Relaxed crystal structures

LuAuIn (P-62m), no spin, relaxed in r2SCAN:
{"group": "P-62m", "cell": {"a": 7.671, "c": 3.846}, "sites": [["Lu", "3g", 0.5986, 0, 0.5], ["In", "3f", 0.265, 0, 0], ["Au", "2c", "1/3", "2/3", 0], ["Au", "1b", 0, 0, 0.5]]}

Lu2Pt3Au3 (R-3m), relaxed in r2SCAN:
{"group": "R-3m", "cell": {"a": 5.958, "c": 13.869}, "sites": [["Lu", "3a", 0, 0, 0], ["Lu", "3b", 0, 0, 0.5], ["Au", "9e", 0.5, 0, 0], ["Pt", "9d", 0.5, 0, 0.5]]}

LuPt3 (Pm-3m), no spin, relaxed in r2SCAN:
{"group": "Pm-3m", "cell": {"a": 4.052}, "sites": [["Lu", "1a", 0, 0, 0], ["Pt", "3c", 0, 0.5, 0.5]]}

LuAuSn (P63mc), relaxed in r2SCAN:
{"group": "P6_3mc", "cell": {"a": 4.637, "c": 15.161}, "sites": [["Sn", "2a", 0, 0, 0], ["Sn", "2b", "1/3", "2/3", 0.251], ["Au", "2a", 0, 0, 0.1917], ["Au", "2b", "1/3", "2/3", 0.4387], ["Lu", "2b", "1/3", "2/3", 0.6252], ["Lu", "2b", "1/3", "2/3", 0.8675]]}

LuAuGe (F-43m), no spin, relaxed in r2SCAN:
{"group": "F-43m", "cell": {"a": 6.396}, "sites": [["Lu", "4b", 0.5, 0.5, 0.5], ["Au", "4c", 0.25, 0.25, 0.25], ["Ge", "4a", 0, 0, 0]]}

Lu4OsAu3 (Im-3m), no spin, relaxed in r2SCAN:
{"group": "Im-3m", "cell": {"a": 6.905}, "sites": [["Os", "2a", 0, 0, 0], ["Au", "6b", 0, 0.5, 0.5], ["Lu", "8c", 0.25, 0.25, 0.25]]}

LuAuAl (P-6m2), no spin, relaxed in r2SCAN:
{"group": "P-6m2", "cell": {"a": 4.464, "c": 6.952}, "sites": [["Lu", "1a", 0, 0, 0], ["Lu", "1b", 0, 0, 0.5], ["Au", "2h", "1/3", "2/3", 0.2598], ["Al", "2i", "2/3", "1/3", 0.2212]]}
